Relaxed structures: Ag2Ga with Bi on 2 of 9 Ga sites

The cell and atoms relaxed within their starting symmetry. The learned potential PET-MAD chose the sites of any additives.

The crystal (Ag18Bi2Ga7), relaxed in r2SCAN:
{"group": "Cm", "cell": {"a": 9.764, "b": 13.395, "c": 8.876, "beta": 122.55}, "sites": [["Ag", "2a", 0.0363, 0, 0.3598], ["Ag", "2a", 0.0897, 0, 0.8621], ["Ag", "2a", 0.2055, 0.5, 0.0684], ["Ag", "2a", 0.2874, 0.5, 0.4766], ["Ag", "2a", 0.3897, 0, 0.7405], ["Ag", "2a", 0.4393, 0, 0.1234], ["Ag", "4b", 0.073, 0.3238, 0.3653], ["Ag", "4b", 0.1089, 0.347, 0.7866], ["Ag", "4b", 0.2377, 0.1834, 0.0642], ["Ag", "4b", 0.3044, 0.1616, 0.4345], ["Ag", "4b", 0.3826, 0.3202, 0.7315], ["Ag", "4b", 0.4525, 0.3534, 0.0912], ["Bi", "4b", 0.1388, 0.1555, 0.6433], ["Ga", "2a", 0.0125, 0.5, 0.5054], ["Ga", "2a", 0.2097, 0, 0.2096], ["Ga", "2a", 0.299, 0.5, 0.8117], ["Ga", "4b", 0.32, 0.3394, 0.2993], ["Ga", "4b", 0.4976, 0.1695, 0.0054]]}
